Relaxed surfaces of CaNbO3 (Pnma)

Miller indices refer to the conventional cell with roughly a = 5.7 Å, b = 7.9 Å, c = 5.5 Å. A slab's termination, or an adsorbate's site, needn't be the most stable one. Unless it was free, the lattice is the bulk crystal's, which may come from another functional.

A (010) slab with O4 beyond the crystal's formula (Ca12Nb12O40), relaxed in r2SCAN:
64
Lattice="7.8823 0 0 0.2153 7.8794 0 0 0 30.0683" pbc="T T F"
O 5.526 1.821 9.206
O 2.495 2.2 9.205
Ca 4.157 3.931 9.171
O 2.719 5.749 9.252
O 5.529 6.098 9.263
Ca 3.827 0.05 9.373
O 1.756 0.022 10.864
Nb 2.025 2.004 10.963
Nb 5.958 1.952 10.978
O 5.629 3.939 10.958
O 8.033 5.656 10.98
Nb 2.12 5.935 10.968
Nb 6.092 5.929 10.989
O 3.976 1.598 11.288
O 7.925 2.2 11.366
O 2.332 3.945 11.496
O 6.364 7.867 11.476
O 4.091 6.205 11.614
Ca 0.123 0.189 12.938
Ca 0.299 4.06 12.957
Ca 4.21 4.136 12.978
Ca 4.117 0.148 13.089
O 2.113 1.543 13.13
O 5.696 2.254 13.13
O 6.281 5.46 13.133
O 1.724 6.183 13.132
O 2.423 3.931 14.627
O 6.467 7.867 14.636
O 7.938 2.349 14.719
O 4.105 6.253 14.765
Nb 2.005 1.975 15.028
Nb 5.981 1.984 15.038
Nb 2.117 5.896 15.03
Nb 6.093 5.905 15.041
O 3.993 1.626 15.303
O 0.16 5.53 15.349
O 1.631 0.012 15.432
O 5.674 3.948 15.441
O 6.373 1.696 16.937
O 1.817 2.419 16.935
O 2.401 5.626 16.939
O 5.985 6.336 16.938
Ca 3.981 7.731 16.979
Ca 3.888 3.744 17.09
Ca 7.799 3.819 17.111
Ca 7.974 7.691 17.13
O 4.007 1.675 18.454
O 1.734 0.012 18.592
O 5.766 3.935 18.572
O 0.172 5.68 18.702
O 4.122 6.281 18.78
Nb 5.978 1.945 19.1
Nb 2.006 1.95 19.08
O 0.064 2.223 19.088
O 2.469 3.94 19.11
Nb 2.14 5.927 19.091
Nb 6.072 5.875 19.105
O 6.342 7.858 19.204
Ca 4.271 7.829 20.696
O 2.569 1.781 20.805
O 5.379 2.13 20.816
Ca 3.941 3.948 20.897
O 5.603 5.679 20.863
O 2.571 6.058 20.862
